Relaxed surfaces of Cs2Mn3S4 (Ibam)

Miller indices refer to the conventional cell with roughly a = 6.0 Å, b = 11.5 Å, c = 14.3 Å. A slab's termination, or an adsorbate's site, needn't be the most stable one. Unless it was free, the lattice is the bulk crystal's, which may come from another functional.

A (001) slab (8 Cs, 12 Mn and 16 S atoms), relaxed in r2SCAN:
36
Lattice="5.8552 0 0 0 11.4529 0 0 0 30.6107" pbc="T T F"
Cs 1.222 1.248 8.623
Cs 1.705 6.975 8.623
S 4.207 1.561 10.387
S 1.248 4.177 10.405
S 4.575 7.288 10.387
S 1.679 9.904 10.405
Mn 2.897 3.036 11.726
Mn 0.031 8.762 11.726
Mn 5.8 2.732 11.778
Mn 5.796 5.716 11.751
Mn 2.982 8.458 11.778
Mn 2.987 11.443 11.751
S 1.591 1.512 13.055
S 4.492 4.208 13.112
S 1.336 7.238 13.055
S 4.291 9.935 13.112
Cs 4.467 1.384 15.32
Cs 1.539 4.342 15.291
Cs 4.316 7.111 15.32
Cs 1.388 10.069 15.291
S 1.564 1.518 17.498
S 1.363 7.245 17.498
S 4.519 4.215 17.556
S 4.264 9.941 17.556
Mn 2.873 2.995 18.832
Mn 0.055 8.721 18.832
Mn 2.868 0.01 18.86
Mn 5.824 2.691 18.884
Mn 0.059 5.737 18.86
Mn 2.959 8.417 18.884
S 4.176 1.549 20.206
S 1.28 4.165 20.224
S 4.607 7.276 20.206
S 1.648 9.892 20.224
Cs 4.15 4.478 21.988
Cs 4.633 10.205 21.988

A (001) slab (8 Cs, 12 Mn and 16 S atoms), relaxed in r2SCAN with the first 14 atoms held:
36
Lattice="5.8552 0 0 0 11.4529 0 0 0 28.3942" pbc="T T F"
Cs 4.481 1.381 13.089
Cs 1.553 4.346 13.089
Cs 4.302 7.107 13.089
Cs 1.374 10.072 13.089
S 1.609 1.527 15.305
S 4.536 4.2 15.305
S 1.319 7.253 15.305
S 4.247 9.926 15.305
Mn 2.928 0 16.647
Mn 0 2.72 16.647
Mn 2.928 3.006 16.647
Mn 0 5.726 16.647
Mn 2.928 8.447 16.647
Mn 0 8.732 16.647
S 4.361 1.457 8.604
S 1.433 4.269 8.603
S 4.422 7.183 8.603
S 1.495 9.996 8.604
Mn 2.928 0 9.668
Mn 0.084 2.741 9.715
Mn 3.012 2.986 9.716
Mn 0 5.726 9.668
Mn 2.844 8.467 9.716
Mn 5.771 8.712 9.715
S 1.651 1.508 11.074
S 4.578 4.218 11.074
S 1.277 7.235 11.074
S 4.204 9.945 11.074
S 4.249 1.526 18.04
S 1.321 4.201 18.04
S 4.534 7.252 18.04
S 1.607 9.927 18.04
Cs 1.384 1.389 20.039
Cs 4.312 4.337 20.039
Cs 1.543 7.116 20.039
Cs 4.471 10.063 20.039

A (123) slab (16 Cs, 24 Mn and 32 S atoms), relaxed in r2SCAN:
72
Lattice="9.5912 0 0 -3.2635 16.0515 0 0 0 27.3821" pbc="T T F"
Mn 0.067 12.81 8.566
Mn 2.674 0.92 8.66
S 0.935 2.409 8.717
Mn 1.873 4.557 8.723
S 4.979 1.092 8.936
Cs 7.292 3.869 8.908
S 2.317 13.189 8.877
S 4.069 5.402 8.958
Cs 6.671 7.915 9.012
Cs 4.93 15.833 9.029
S 3.369 9.295 9.084
Cs 5.658 11.93 9.123
S 0.4 6.281 9.163
S -0.53 10.729 9.212
S -1.174 14.707 9.21
Mn 2.545 7.12 9.696
Mn 1.794 10.96 9.787
Mn 1.168 15.025 9.873
Mn 5.098 1.426 11.318
Mn 4.354 5.364 11.351
Mn 3.63 9.254 11.439
S 7.373 1.791 11.907
S 6.664 5.688 12.012
Cs -0.439 8.443 12.004
S 2.858 7.083 12.119
S 5.833 10.041 12.071
Cs 1.195 0.612 12.247
Cs 0.383 4.414 12.183
S 2.154 10.973 12.219
S 5.108 13.94 12.155
Cs -1.163 12.555 12.259
S 1.298 15.359 12.259
S 3.864 3.195 12.355
Mn 4.338 11.746 12.846
Mn 3.607 15.689 12.917
Mn 6.142 3.569 12.991
Mn 6.878 6.043 14.391
Mn 6.15 9.974 14.465
Mn 5.419 13.918 14.536
S -0.435 6.417 15.027
Cs 2.234 9 15.135
S -1.132 10.305 15.123
Cs 1.329 13.109 15.122
Cs 3.046 5.198 15.199
S 4.649 11.724 15.227
S -1.988 14.691 15.163
S 0.572 2.529 15.263
S 3.925 15.622 15.311
Cs 3.868 1.169 15.378
S 6.356 3.924 15.369
S 5.647 7.821 15.475
Mn 9.39 0.358 15.942
Mn 8.666 4.249 16.031
Mn 7.923 8.186 16.064
Mn -1.002 10.639 17.508
Mn -1.628 14.704 17.594
Mn 0.884 2.492 17.686
S 3.029 3.332 18.218
S 1.34 10.957 18.172
S 0.696 14.935 18.17
S 0.061 0.317 18.298
Cs 4.099 13.733 18.259
Cs 6.35 1.697 18.37
S -0.64 4.21 18.423
S -1.55 8.521 18.446
Cs 4.827 9.83 18.354
Cs 5.728 5.743 18.473
S -2.152 12.475 18.504
Mn 1.556 5.056 18.659
S 2.495 7.203 18.665
Mn 0.756 8.692 18.722
Mn 0.099 12.854 18.816
